Relaxed point defects in GaAl7N8 (Cm)

Each is one defect in a periodic cell, named by the atoms that it adds and removes. Nearby atoms may have rearranged, and its site needn't be the most stable one. Unless it was free, the lattice is the bulk crystal's, which may come from another functional.

N in place of one Ga atom (Al28Ga3N33, charge +1, atomic moments summing to 0.7 μB), loosely relaxed in r2SCAN:
64
Lattice="-5.009 -6.2308 -5.3956 5.009 -6.2308 5.3956 -5.0095 -6.2308 5.397" pbc="T T T"
Al -5.034 -7.719 -2.73
N -4.392 -9.3 -1.906
Al -7.516 -9.353 -1.792
Al -2.498 -9.333 -1.817
N -4.408 -6.228 -1.789
Al -2.501 -6.232 -1.81
Al -2.506 -3.155 -1.809
N -6.883 -12.439 0.021
Ga -4.977 -9.352 -0.02
N -6.929 -9.347 -0.005
N -1.894 -9.338 -0.015
Al -5.013 -6.243 0.019
N -1.963 -6.246 -0.001
Ga -0.009 -6.219 0
N -1.92 -3.172 -0.001
N 0.462 -1.399 0.68
N -4.282 -10.965 0.877
Al -7.531 -10.892 0.913
Al -2.362 -10.905 0.898
Al -2.497 -7.797 0.919
N 0.608 -7.79 0.939
Al -2.522 -4.712 0.93
N 0.601 -4.599 0.928
N 0.643 -10.765 0.985
N -4.393 -7.757 0.963
N -6.932 -14.015 2.657
Al -5.001 -14.023 2.688
N -1.897 -14.028 2.695
N -6.873 -10.922 2.692
Al -4.972 -10.943 2.661
N -1.88 -10.919 2.707
Al 0.019 -10.899 2.71
Al -5.044 -7.872 2.719
N -1.918 -7.781 2.73
Al 0.008 -7.791 2.724
N -1.933 -4.709 2.734
Al -0.004 -4.673 2.708
Al 2.546 -6.265 3.546
N -4.414 -15.575 3.607
N -4.383 -12.481 3.559
Al -2.492 -12.469 3.603
N -4.405 -9.395 3.576
Al -2.502 -9.366 3.593
N 0.612 -9.347 3.603
N 0.646 -6.227 3.615
Al -2.505 -6.251 3.673
N -4.545 -6.346 3.859
Al -5.047 -9.378 5.33
N -5.123 -6.471 5.259
N 3.411 -6.349 5.33
Al -4.992 -15.562 5.414
N -1.909 -12.458 5.408
Ga -0.007 -9.358 5.436
N -1.983 -9.326 5.412
Al 0.027 -6.235 5.396
Al -2.508 -14.028 6.291
Al -2.511 -10.901 6.307
Al 2.563 -7.858 6.303
Al -2.521 -7.731 6.258
N 0.673 -7.748 6.307
N 0.59 -10.977 6.404
N -1.908 -14.058 8.086
N -1.908 -10.914 8.111
Al -0.035 -10.908 8.193

N in place of one Ga atom (Al28Ga3N33, charge -1, atomic moments summing to 0.7 μB), loosely relaxed in r2SCAN:
64
Lattice="-5.009 -6.2308 -5.3956 5.009 -6.2308 5.3956 -5.0095 -6.2308 5.397" pbc="T T T"
Al -5.001 -7.702 -2.787
N -4.389 -9.288 -1.91
Al -2.492 -9.348 -1.793
N -4.416 -6.217 -1.788
Al -2.516 -6.219 -1.798
Al -2.504 -3.12 -1.79
N -2.391 -12.453 0.006
N -6.757 -12.418 0.038
Al -4.769 -12.439 0.015
N -6.954 -9.316 -0.014
Ga -5.019 -9.31 -0.019
N -1.906 -9.323 0.003
N -1.961 -6.224 0.009
Ga -0.003 -6.212 -0.003
N -1.912 -3.127 0.023
Al 0.02 -9.377 0.052
Al -7.53 -10.899 0.909
Al -2.491 -10.892 0.905
N -4.405 -10.839 0.941
Al -2.5 -7.787 0.924
N 0.606 -7.784 0.92
Al -2.515 -4.68 0.931
N 0.607 -4.593 0.908
N 0.671 -10.769 0.989
N -4.397 -7.736 0.956
N -6.931 -14.015 2.705
Al -5.022 -14.046 2.731
N -1.879 -14.018 2.674
N -6.897 -10.906 2.729
Al -5.012 -10.925 2.684
N -1.881 -10.902 2.707
Al 0.027 -10.883 2.665
Al -5.02 -7.855 2.744
N -1.894 -7.805 2.717
Al 0.004 -7.799 2.702
N -1.921 -4.675 2.721
Al -0.014 -4.646 2.681
N 0.549 -6.212 3.519
N -4.416 -15.592 3.63
Al -2.511 -15.564 3.598
N -4.379 -12.48 3.553
Al -2.478 -12.456 3.582
N -4.388 -9.408 3.576
Al -2.496 -9.372 3.596
N 0.617 -9.337 3.619
Al 2.458 -6.243 3.607
Al -2.361 -6.246 3.686
N -4.296 -6.383 3.806
N -4.966 -7.093 4.914
Al -5.025 -9.325 5.328
N -1.912 -12.453 5.401
Al -0.006 -12.467 5.415
N -1.954 -9.351 5.408
Ga -0.007 -9.385 5.447
N -4.299 -7.679 6.084
Al -2.515 -14.015 6.305
Al -2.503 -10.9 6.319
Al 2.467 -7.784 6.29
Al -2.372 -7.721 6.263
N 0.603 -10.991 6.415
N 0.571 -7.824 6.374
N -1.901 -14.02 8.099
N -1.886 -10.928 8.123
Al 0.005 -10.961 8.234

N in place of one Ga atom (Al28Ga3N33, charge -3, atomic moments summing to 0.7 μB), loosely relaxed in r2SCAN:
64
Lattice="-5.009 -6.2308 -5.3956 5.009 -6.2308 5.3956 -5.0095 -6.2308 5.397" pbc="T T T"
Al -4.987 -7.762 -2.594
N -4.366 -9.356 -1.804
Al -2.47 -9.344 -1.795
Al -2.509 -6.223 -1.801
N -4.41 -6.196 -1.743
N -2.533 -12.383 -0.064
N -6.973 -9.337 -0.014
Ga -5.039 -9.338 0.022
N -1.892 -9.322 0.003
N -1.961 -6.241 0.007
Ga -0.007 -6.217 -0.004
N -1.97 -3.218 -0.043
N -0.35 -1.319 0.352
Al -7.542 -10.943 0.875
Al -2.509 -10.872 0.899
N -4.414 -7.753 0.916
Al -2.524 -7.791 0.913
N 0.617 -7.796 0.888
Al -2.545 -4.688 0.914
N 0.61 -4.598 0.879
N -4.419 -10.841 0.976
N 0.665 -10.774 0.987
N 0.789 -1.623 1.133
N -6.881 -14.008 2.716
Al -4.976 -14.024 2.697
N -6.905 -10.919 2.702
Al -5.019 -10.893 2.7
N -1.886 -10.9 2.701
Al 0.025 -10.895 2.658
N -1.889 -7.805 2.683
Al -0.009 -7.789 2.66
N -1.883 -4.632 2.681
Al -0.005 -4.64 2.665
N -1.867 -14.012 2.754
Al -4.982 -7.735 2.769
N -4.286 -6.208 3.405
N 0.558 -6.217 3.452
Al 2.478 -6.211 3.545
N -4.415 -15.57 3.602
Al -2.52 -15.569 3.586
N -4.379 -12.45 3.556
Al -2.484 -12.45 3.59
N -4.384 -9.359 3.573
Al 2.49 -9.358 3.572
Al -2.493 -9.342 3.582
N 0.609 -9.319 3.556
Al -2.484 -6.215 3.609
Al -5.062 -9.329 5.31
Al -4.978 -15.626 5.416
N -1.916 -12.445 5.406
Al -0.006 -12.442 5.437
N -1.921 -9.332 5.373
Ga 0.041 -9.318 5.401
N -1.767 -6.211 5.374
Al 0.35 -6.215 5.378
Al 2.745 -7.724 6.239
Al -2.507 -14.022 6.299
Al -2.5 -10.863 6.287
N 0.587 -10.918 6.313
Al -2.382 -7.732 6.268
N 0.667 -7.808 6.364
N -1.895 -14.021 8.09
N -1.892 -10.883 8.07
Al 0.028 -10.932 8.127

N in place of one Ga atom (Al28Ga3N33, charge -5, atomic moments summing to 0.7 μB), loosely relaxed in r2SCAN:
64
Lattice="-5.009 -6.2308 -5.3956 5.009 -6.2308 5.3956 -5.0095 -6.2308 5.397" pbc="T T T"
Al -4.97 -7.79 -2.739
Al -7.488 -9.367 -1.759
N -4.388 -9.354 -1.834
Al -2.504 -9.321 -1.814
N -4.406 -6.239 -1.753
Al -2.508 -6.214 -1.777
Al -2.464 -3.099 -1.769
N -0.943 -11.218 -0.731
N -6.765 -12.474 0.021
Al -0.047 -9.619 -0.037
Ga -4.965 -9.373 0.002
N -6.899 -9.344 0.015
N -1.979 -9.201 0
Ga -0.001 -6.285 0.001
Al -5.01 -6.237 0.045
N -1.96 -6.214 0.026
N -1.899 -3.166 0.038
Al -2.31 -11.002 0.729
Al -7.433 -10.935 0.928
N 0.626 -7.858 0.884
N -4.413 -7.776 0.899
Al -2.53 -7.749 0.946
N 0.588 -4.674 0.858
N -4.359 -10.88 0.959
Al -2.535 -4.694 0.965
N 0.68 -1.713 0.987
N 0.834 -10.704 1.131
N -1.868 -14.058 2.728
N -6.916 -13.977 2.728
Al -4.956 -10.91 2.696
N -1.834 -10.931 2.658
Al 0.078 -10.896 2.711
Al -4.946 -7.779 2.712
N -1.814 -7.829 2.687
Al 0.07 -7.805 2.676
Al 0.053 -4.679 2.67
N -1.834 -4.65 2.713
Al -5.034 -14.064 2.765
N -6.832 -10.908 2.771
N -4.15 -6.306 3.299
Al -2.479 -9.364 3.529
N 0.607 -6.226 3.495
N -4.337 -15.55 3.609
N -4.356 -12.48 3.551
Al -2.458 -12.481 3.552
N -4.382 -9.366 3.592
N 0.657 -9.33 3.636
Al -2.396 -6.252 3.627
Al 2.679 -6.132 3.725
N -1.98 -9.362 5.325
N -1.911 -12.474 5.374
Ga -0.053 -9.421 5.439
Al -4.985 -9.307 5.411
Al 0.343 -6.299 5.42
N 2.296 -6.45 5.485
Al -2.55 -10.896 6.228
Al -2.503 -14.044 6.318
Al -2.517 -7.759 6.271
N 0.59 -10.965 6.36
N 0.488 -7.938 6.435
Al 2.401 -7.933 6.385
N -1.982 -10.818 7.948
N -1.847 -13.998 8.124
Al -0.05 -10.99 8.35

N in place of one Al atom (Al27Ga4N33, charge +2), loosely relaxed in r2SCAN:
64
Lattice="-5.009 -6.2308 -5.3956 5.009 -6.2308 5.3956 -5.0095 -6.2308 5.397" pbc="T T T"
Ga -5.038 -6.273 -5.353
Al -5.037 -7.785 -2.761
N -4.498 -5.962 -1.962
Al -7.522 -9.367 -1.792
N -4.391 -9.297 -1.837
Al -2.489 -9.334 -1.803
Al -2.478 -6.181 -1.843
Al -2.459 -3.173 -1.837
N -6.924 -12.445 0.023
N -6.989 -9.371 0.02
Ga -5.013 -9.347 0.004
N -1.899 -9.332 0.005
Al -0.022 -9.306 0.048
N -1.974 -6.224 -0.039
N -1.914 -3.128 -0.035
N -4.325 -10.938 0.92
Al -2.433 -10.903 0.856
Al -2.518 -7.772 0.886
N 0.622 -7.799 0.907
N -4.413 -7.715 0.879
Al -2.489 -4.672 0.909
N 0.601 -4.647 0.913
N 0.626 -1.611 0.904
Al -7.486 -10.913 0.963
N 0.521 -10.877 1.232
Al -0.029 -7.803 2.64
N -6.912 -13.994 2.708
Al -4.989 -14.029 2.702
N -1.9 -14.045 2.684
N -6.835 -10.91 2.694
Al -4.954 -10.908 2.683
N -1.571 -10.904 2.69
N -0.001 -10.897 2.685
Al -4.993 -7.782 2.7
N -1.902 -7.776 2.684
N -1.89 -4.672 2.701
Al 0.007 -4.673 2.701
N 0.529 -9.625 3.393
N -4.305 -12.452 3.522
Al -2.411 -12.502 3.604
N -4.342 -9.361 3.562
Al -2.44 -9.31 3.601
N 0.586 -6.285 3.593
N -4.39 -6.216 3.611
Al -2.486 -6.216 3.607
Al 2.494 -6.248 3.587
N -4.424 -15.596 3.651
Ga -5.006 -12.45 5.359
N -1.897 -12.458 5.401
Al -0.022 -12.393 5.409
Al -4.993 -9.365 5.366
N -1.951 -9.355 5.396
Ga -0.028 -9.413 5.395
Al 0.012 -6.24 5.4
N 3.056 -6.249 5.394
Al -2.496 -14.018 6.303
Al -2.52 -10.91 6.31
N 0.624 -10.932 6.346
Al -2.491 -7.788 6.302
N 0.601 -7.808 6.277
Al 2.496 -7.817 6.28
N -1.909 -14.046 8.104
N -1.915 -10.91 8.104
Al -0.012 -10.906 8.126

N in place of one Al atom (Al27Ga4N33, charge -2), loosely relaxed in r2SCAN:
64
Lattice="-5.009 -6.2308 -5.3956 5.009 -6.2308 5.3956 -5.0095 -6.2308 5.397" pbc="T T T"
Al -4.985 -7.784 -2.65
N -4.386 -9.403 -1.853
Al -2.499 -9.354 -1.801
Al -2.514 -6.242 -1.807
Al -2.369 -3.174 -1.84
N -4.323 -6.422 -1.69
N -1.942 -12.45 0.022
N -6.948 -9.329 0.006
Ga -5.008 -9.334 -0.018
N -1.912 -9.347 0.002
Al -4.972 -6.259 -0.024
N -1.945 -6.235 0.029
N -1.921 -3.122 0.016
Al -0.016 -3.092 0.034
Ga 0.021 -12.393 0.146
Al 0.004 -9.304 0.116
N -4.464 -10.964 0.804
Al -2.564 -10.895 0.908
Al -2.518 -7.796 0.915
N 0.668 -7.738 0.882
Al -2.511 -4.685 0.913
N 0.622 -4.627 0.915
Al -7.393 -10.897 0.98
N 0.738 -10.759 1.044
N -4.399 -7.777 0.986
N 0.618 -1.587 0.952
N -0.045 -10.071 2.229
Al -0.004 -7.89 2.605
N -6.895 -14.06 2.68
Al -5.019 -14.078 2.69
N -1.9 -14.048 2.703
N -6.747 -10.949 2.727
Al -4.715 -10.934 2.705
N -2.571 -10.92 2.709
N -1.91 -7.791 2.716
N -1.9 -4.681 2.711
Al 0.005 -4.712 2.697
Al -5.012 -7.754 2.755
N 0.756 -9.401 3.407
N -4.426 -15.605 3.638
Al -2.524 -15.587 3.613
N -4.425 -12.589 3.587
Al -2.513 -12.486 3.6
Al -2.57 -9.35 3.583
N 0.581 -6.298 3.559
N -4.392 -6.194 3.642
Al -2.497 -6.233 3.614
Al 2.489 -6.249 3.602
N -4.483 -9.265 3.668
Ga 0.025 -9.443 5.276
N -1.878 -12.458 5.396
Ga -5.024 -12.445 5.375
N -1.933 -9.359 5.365
Al -0.016 -6.275 5.354
N -1.919 -6.244 5.407
Al -2.476 -13.993 6.302
N 0.61 -10.959 6.342
Al -2.49 -10.915 6.284
Al -2.497 -7.807 6.304
N 0.605 -7.817 6.264
Al 2.501 -7.795 6.309
N -1.881 -14.003 8.102
N -1.907 -10.924 8.097
Al -0.006 -10.906 8.127

N in place of one Al atom (Al27Ga4N33, charge -4), loosely relaxed in r2SCAN:
64
Lattice="-5.009 -6.2308 -5.3956 5.009 -6.2308 5.3956 -5.0095 -6.2308 5.397" pbc="T T T"
Al -5.028 -7.823 -2.672
N -4.308 -9.368 -1.878
Al -2.431 -9.348 -1.801
N -4.432 -6.265 -1.768
Al -2.505 -6.217 -1.798
Al -2.473 -3.176 -1.819
N -6.572 -8.988 -0.232
Al -5.012 -12.455 0.026
Ga -4.8 -9.43 0.038
N -1.903 -9.284 -0.04
Al -5.039 -6.294 0.028
N -1.982 -6.237 0.037
Ga -0.049 -6.222 -0.001
N -1.923 -3.122 0.04
Al -0.024 -3.119 0.008
Al -2.146 -10.918 0.922
Al -2.457 -7.81 0.915
Al -2.518 -4.682 0.919
N 0.589 -4.634 0.925
N 0.614 -1.613 0.937
N -4.236 -10.996 0.968
N -0.086 -10.93 0.961
N -4.329 -7.755 0.96
N 0.547 -7.731 0.971
N -6.912 -14.009 2.702
Al -5.028 -14.012 2.685
N -1.918 -14.024 2.679
Al -5.007 -10.93 2.701
Al -5.004 -7.809 2.696
N -1.907 -7.827 2.711
Al -0.025 -7.788 2.726
N -1.901 -4.684 2.711
Al -0.003 -4.672 2.717
Al -0.037 -10.927 2.754
N -6.801 -10.939 2.95
N -1.944 -10.914 2.86
N -4.488 -15.579 3.486
N -4.378 -12.503 3.585
Al -2.5 -12.5 3.644
N 0.62 -9.353 3.576
N -4.412 -9.334 3.625
Al -2.526 -9.348 3.646
Al 2.485 -6.277 3.576
N -4.38 -6.243 3.551
N 0.601 -6.227 3.59
Al -2.565 -15.632 3.686
Al -2.471 -6.24 3.655
N -1.798 -6.451 5.302
N 3.026 -6.337 5.332
Al -4.726 -15.621 5.422
N -1.972 -9.388 5.45
Ga -0.026 -9.35 5.413
Ga -5.006 -6.267 5.392
N -1.937 -12.476 5.454
N -2.85 -15.996 5.611
Al -2.554 -14.162 6.298
N 0.596 -10.967 6.308
Al -2.529 -10.939 6.319
Al -2.489 -7.763 6.303
N 0.615 -7.779 6.322
Al 2.485 -7.804 6.307
N -1.894 -14.056 8.088
N -1.9 -10.947 8.099
Al -0.011 -10.926 8.088

N in place of one Al atom (Al27Ga4N33, charge -6), loosely relaxed in r2SCAN:
64
Lattice="-5.009 -6.2308 -5.3956 5.009 -6.2308 5.3956 -5.0095 -6.2308 5.397" pbc="T T T"
N -2.943 -4.819 -2.916
Al -5.099 -7.832 -2.779
N -4.396 -9.338 -1.901
Al -2.525 -9.264 -1.853
Al -2.042 -5.958 -1.926
Al -2.358 -3.392 -1.934
N -6.93 -9.168 -0.166
N -1.99 -9.221 -0.107
Al -5.045 -12.429 -0.02
Ga -5.081 -9.393 -0.003
Al -0.075 -9.316 -0.033
N -2.029 -6.253 -0.014
N -2.044 -3.107 -0.005
N -4.297 -10.935 0.845
Al -2.213 -10.892 0.846
Al -2.57 -7.77 0.85
N -0.215 -10.872 0.876
N 0.585 -7.821 0.886
N -4.437 -7.744 0.894
Al -2.539 -4.679 0.856
N 0.585 -4.632 0.905
N 0.586 -1.618 0.878
N -1.944 -14.139 2.552
Al 0.323 -10.943 2.635
Al -0.024 -7.76 2.645
N -1.879 -7.719 2.573
Al -4.929 -14.035 2.677
N -6.843 -13.948 2.678
N -2.294 -10.86 2.747
Al -4.998 -7.759 2.672
N -1.921 -4.68 2.652
Al -0.026 -4.655 2.654
Al -4.278 -10.89 2.775
Al 2.466 -6.288 3.538
N -4.417 -6.176 3.515
N 0.59 -6.204 3.525
N -4.449 -15.622 3.569
Al -2.537 -15.59 3.561
N -4.088 -12.713 3.589
Al -2.172 -12.541 3.62
N -0.082 -12.508 3.598
N 0.402 -9.279 3.566
Al -2.344 -9.223 3.622
N -4.147 -9.022 3.616
Al -2.506 -6.236 3.563
N -5.81 -10.818 3.738
Al -5.139 -9.528 5.116
Ga -5.02 -12.388 5.239
N -1.834 -6.432 5.211
N 2.982 -6.331 5.29
Al -0.095 -12.469 5.414
Ga -0.026 -9.329 5.387
Ga 4.974 -6.273 5.367
N -1.951 -9.354 5.476
N -1.963 -12.434 5.554
Al 2.44 -7.81 6.229
Al -2.539 -14.073 6.274
Al -2.559 -10.881 6.316
N 0.579 -10.944 6.308
Al -2.528 -7.714 6.273
N 0.581 -7.747 6.291
N -1.896 -14.094 8.073
N -1.933 -10.89 8.109
Al -0.046 -10.897 8.076

N in place of one Al atom (Al27Ga4N33, charge +1, atomic moments summing to 0.7 μB), loosely relaxed in r2SCAN:
64
Lattice="-5.009 -6.2308 -5.3956 5.009 -6.2308 5.3956 -5.0095 -6.2308 5.397" pbc="T T T"
Al -4.984 -7.825 -2.681
Al -7.509 -9.354 -1.799
N -4.383 -9.396 -1.826
Al -2.488 -9.347 -1.819
Al -2.524 -6.267 -1.798
Al -2.497 -3.184 -1.847
N -4.363 -6.395 -1.717
N -1.962 -12.466 0.006
N -6.939 -12.434 0.03
N -6.987 -9.368 0.02
Ga -5.008 -9.354 0.012
N -1.907 -9.316 -0.014
Al -0.029 -9.263 -0.005
Al -4.981 -6.253 0.006
N -1.917 -6.229 -0.01
N -1.926 -3.128 -0.043
Ga -0.035 -12.471 0.085
Al -2.464 -10.878 0.844
N -4.348 -10.949 0.932
Al -2.52 -7.766 0.893
N 0.627 -7.779 0.892
Al -2.486 -4.683 0.898
N 0.617 -4.638 0.917
N 0.623 -1.601 0.926
Al -7.517 -10.899 0.979
N -4.408 -7.771 0.966
N 0.478 -10.763 1.17
N -0.106 -10.622 2.533
N -1.596 -10.786 2.626
Al -0.04 -7.753 2.624
N -6.859 -14.03 2.692
Al -4.96 -14.024 2.68
N -1.88 -14.046 2.675
N -6.876 -10.947 2.718
Al -4.98 -10.916 2.696
Al -5.012 -7.793 2.737
N -1.913 -7.751 2.693
N -1.898 -4.672 2.699
Al 0.002 -4.695 2.697
N 0.481 -9.517 3.323
N -4.263 -12.444 3.507
N -4.407 -15.591 3.621
Al -2.336 -12.47 3.581
N -4.37 -9.366 3.589
Al -2.473 -9.285 3.596
N 0.587 -6.277 3.596
N -4.404 -6.213 3.634
Al -2.503 -6.204 3.615
Al 2.496 -6.247 3.59
Ga -4.977 -12.433 5.341
N -1.878 -12.456 5.401
Al -5.001 -9.355 5.388
N -1.954 -9.351 5.385
Ga -0.031 -9.431 5.361
Al 0.002 -6.24 5.4
Al -2.491 -14.01 6.295
N 0.627 -10.954 6.323
Al -2.503 -10.913 6.3
Al -2.489 -7.787 6.313
N 0.607 -7.816 6.25
Al 2.503 -7.816 6.282
N -1.924 -14.05 8.11
N -1.9 -10.923 8.095
Al -0.002 -10.911 8.108

N in place of one Al atom (Al27Ga4N33, charge -1, atomic moments summing to 0.7 μB), loosely relaxed in r2SCAN:
64
Lattice="-5.009 -6.2308 -5.3956 5.009 -6.2308 5.3956 -5.0095 -6.2308 5.397" pbc="T T T"
Al -4.991 -7.778 -2.648
Al -7.52 -9.359 -1.79
N -4.391 -9.395 -1.845
Al -2.504 -9.356 -1.803
Al -2.521 -6.251 -1.799
Al -2.339 -3.183 -1.837
N -4.338 -6.395 -1.703
N -6.933 -12.469 0.016
N -1.947 -12.448 0.022
N -1.905 -9.354 0.003
N -6.962 -9.337 0.01
Ga -5.012 -9.331 -0.01
Al -0.007 -9.286 0.021
Al -4.983 -6.262 -0.028
N -1.947 -6.243 0.029
N -1.926 -3.124 0.011
Al -0.015 -3.095 0.036
Ga -0.003 -12.412 0.126
N -4.46 -10.959 0.829
Al -2.566 -10.897 0.913
Al -2.518 -7.799 0.918
N 0.634 -7.772 0.899
Al -2.508 -4.69 0.91
N 0.616 -4.632 0.918
Al -7.364 -10.9 0.989
N -4.401 -7.773 0.987
N 0.614 -1.576 0.951
N 0.734 -10.723 1.109
N 0.041 -10.089 2.234
Al -0.016 -7.809 2.635
N -6.895 -14.059 2.685
Al -5.018 -14.068 2.68
N -1.901 -14.052 2.699
N -6.748 -10.961 2.736
Al -4.752 -10.94 2.713
N -2.451 -10.916 2.713
N -1.905 -7.794 2.723
N -1.902 -4.686 2.709
Al 0.001 -4.699 2.698
Al -5.015 -7.759 2.752
N 0.752 -9.444 3.344
N -4.417 -15.61 3.615
N -4.408 -12.58 3.583
Al -2.499 -12.488 3.599
Al -2.577 -9.351 3.589
N 0.588 -6.281 3.579
N -4.397 -6.19 3.642
Al -2.502 -6.231 3.617
Al 2.497 -6.244 3.602
N -4.481 -9.282 3.66
Ga -0.003 -9.436 5.295
N -1.892 -12.468 5.403
Ga -5.026 -12.449 5.375
N -1.944 -9.357 5.368
Al -0.017 -6.267 5.37
Al -2.491 -14.001 6.305
N 0.61 -10.954 6.321
Al -2.496 -10.92 6.287
Al -2.5 -7.804 6.31
N 0.604 -7.822 6.252
Al 2.502 -7.798 6.308
N -1.894 -14.012 8.106
N -1.908 -10.924 8.096
Al -0.011 -10.911 8.106

N in place of one Al atom (Al27Ga4N33, charge -3, atomic moments summing to 0.7 μB), loosely relaxed in r2SCAN:
64
Lattice="-5.009 -6.2308 -5.3956 5.009 -6.2308 5.3956 -5.0095 -6.2308 5.397" pbc="T T T"
Al -5.01 -7.809 -2.685
N -4.338 -9.364 -1.863
Al -7.545 -9.399 -1.796
Al -2.451 -9.342 -1.805
N -4.422 -6.262 -1.767
Al -2.497 -6.21 -1.81
Al -2.471 -3.173 -1.806
N -6.696 -9.064 -0.178
Al -5.011 -12.458 0.022
Ga -4.824 -9.412 0.027
N -1.904 -9.288 -0.042
Al -5.015 -6.27 0.028
N -1.975 -6.243 0.03
Ga -0.039 -6.231 -0.004
N -1.914 -3.124 0.043
Al -0.013 -3.125 0.007
N -7.86 -9.815 0.236
Al -2.161 -10.924 0.929
N -4.356 -7.764 0.948
Al -2.471 -7.81 0.91
N 0.584 -7.77 0.945
Al -2.508 -4.686 0.909
N 0.601 -4.646 0.924
N 0.622 -1.618 0.934
N -4.266 -10.974 0.95
N -0.082 -10.948 0.97
N -6.909 -14.012 2.701
Al -5.025 -14.013 2.696
N -1.901 -14.029 2.691
Al -5.01 -10.925 2.697
Al -4.998 -7.806 2.706
N -1.899 -7.827 2.697
Al -0.015 -7.8 2.718
N -1.893 -4.692 2.702
Al 0.005 -4.682 2.709
Al -0.04 -10.93 2.761
N -6.816 -10.926 2.91
N -1.95 -10.915 2.858
N -4.449 -15.573 3.535
N -4.378 -12.498 3.582
Al -2.502 -12.495 3.644
N 0.624 -9.357 3.576
N -4.411 -9.335 3.621
Al -2.526 -9.347 3.642
Al 2.487 -6.266 3.587
N -4.375 -6.242 3.553
Al -2.467 -6.25 3.645
N 0.603 -6.235 3.581
N -1.808 -6.414 5.307
N 3.02 -6.333 5.341
Al -4.837 -15.638 5.434
N -1.964 -9.38 5.443
Ga -0.021 -9.345 5.411
Ga -5.009 -6.279 5.391
N -1.913 -12.475 5.451
Al -2.529 -14.079 6.341
N 0.606 -10.956 6.32
Al -2.515 -10.928 6.319
Al -2.482 -7.756 6.296
N 0.617 -7.779 6.333
Al 2.489 -7.807 6.307
N -1.889 -14.05 8.104
N -1.893 -10.934 8.106
Al -0.002 -10.922 8.102

N in place of one Al atom (Al27Ga4N33, charge -5, atomic moments summing to 0.7 μB), loosely relaxed in r2SCAN:
64
Lattice="-5.009 -6.2308 -5.3956 5.009 -6.2308 5.3956 -5.0095 -6.2308 5.397" pbc="T T T"
N -2.936 -4.829 -2.981
Al -5.092 -7.825 -2.752
N -4.395 -9.344 -1.907
Al -2.523 -9.284 -1.851
Al -2.148 -6.038 -1.926
Al -2.451 -3.325 -1.94
N -4.999 -6.279 -1.777
N -6.921 -9.173 -0.159
N -1.971 -9.224 -0.107
Al -5.035 -12.429 -0.024
Ga -5.072 -9.396 -0.006
Al -0.061 -9.325 -0.034
N -1.995 -6.242 -0.026
N -2.001 -3.108 -0.009
N -4.262 -10.936 0.822
Al -2.209 -10.892 0.842
N -0.18 -10.873 0.887
N -4.424 -7.753 0.912
Al -2.556 -7.772 0.851
N 0.595 -7.835 0.9
Al -2.524 -4.672 0.857
N 0.566 -4.629 0.873
N 0.595 -1.608 0.894
N -1.946 -14.112 2.573
N -1.884 -7.746 2.592
N -1.917 -4.68 2.65
N -6.856 -13.971 2.676
Al -4.937 -14.018 2.686
Al -4.34 -10.894 2.727
N -2.248 -10.861 2.747
Al 0.286 -10.929 2.663
Al -5.013 -7.789 2.684
Al -0.021 -7.764 2.664
Al -0.025 -4.66 2.653
N -6.011 -10.796 3.437
Al 2.472 -6.275 3.539
N -4.407 -6.201 3.517
N 0.594 -6.204 3.52
N -4.44 -15.611 3.57
Al -2.528 -15.591 3.567
N -4.144 -12.639 3.605
Al -2.205 -12.529 3.628
N 0.489 -9.271 3.586
Al -2.39 -9.242 3.629
N -4.209 -9.114 3.642
Al -2.495 -6.235 3.569
Al -5.102 -9.396 5.244
N -1.825 -6.428 5.217
Ga -5.004 -12.455 5.304
N 3.001 -6.328 5.292
Al -0.086 -12.477 5.431
Ga -0.025 -9.325 5.402
Ga -5.032 -6.259 5.367
N -1.96 -12.436 5.537
N -1.95 -9.356 5.462
Al 2.451 -7.806 6.235
Al -2.523 -14.073 6.276
Al -2.557 -10.884 6.307
N 0.593 -10.944 6.308
Al -2.508 -7.715 6.273
N 0.592 -7.743 6.302
N -1.909 -14.075 8.072
N -1.928 -10.892 8.096
Al -0.033 -10.902 8.079

Ga in place of one N atom (Al28Ga5N31, charge +2), loosely relaxed in r2SCAN:
64
Lattice="-5.009 -6.2308 -5.3956 5.009 -6.2308 5.3956 -5.0095 -6.2308 5.397" pbc="T T T"
Al -5.029 -7.746 -2.719
N -4.413 -9.338 -1.915
Al -2.537 -9.341 -1.87
Al -2.504 -6.217 -1.771
Al -2.48 -3.12 -1.762
N -4.422 -6.263 -1.719
Ga -4.946 -9.252 -0.11
N -6.916 -12.422 0.009
N -6.988 -9.393 0.012
N -2.027 -9.341 -0.025
N -1.958 -6.24 0.028
Ga -0.021 -6.228 0.015
N -1.9 -3.1 0.032
Al -0.005 -3.086 0.015
N -4.564 -10.931 0.941
Al -2.554 -10.902 0.906
N 0.573 -7.91 0.892
N -4.413 -7.778 0.917
Al -2.531 -7.769 0.932
Al -2.513 -4.663 0.905
N 0.603 -4.633 0.908
N 0.574 -1.479 0.886
Al -6.554 -10.897 1.049
N -6.928 -13.987 2.699
Al -5.027 -13.971 2.664
N -1.9 -14.028 2.71
N -1.905 -10.898 2.701
Al -5.033 -7.835 2.667
N -1.899 -7.787 2.706
Al -0.019 -7.825 2.684
N -1.928 -4.667 2.7
Al -0.045 -4.672 2.662
N -6.712 -10.904 2.888
Al -4.854 -10.903 2.903
Al -0.021 -10.894 2.982
N -4.404 -6.271 3.423
N -4.446 -15.544 3.499
N 0.56 -6.234 3.524
Al 2.444 -6.238 3.523
Al -2.541 -15.589 3.575
N -4.332 -12.507 3.606
Al -2.464 -12.502 3.627
N -4.365 -9.301 3.639
Al -2.492 -9.302 3.622
N 0.623 -9.307 3.641
Al -2.516 -6.219 3.575
Al -5.204 -15.431 5.169
Al 0.079 -6.308 5.308
N -1.915 -12.482 5.428
N -1.974 -9.324 5.423
N 2.902 -6.235 5.361
Al -0.015 -12.473 5.457
Ga -0.029 -9.328 5.458
Ga -3.895 -17.175 6.266
Al -2.533 -14.05 6.308
Al -2.518 -10.906 6.298
N 0.604 -10.93 6.3
Al 2.484 -7.811 6.323
Al -2.532 -7.746 6.305
N 0.603 -7.741 6.318
N -1.922 -14.042 8.091
N -1.916 -10.907 8.089
Al -0.019 -10.907 8.054
Ga -0.201 -12.516 10.542
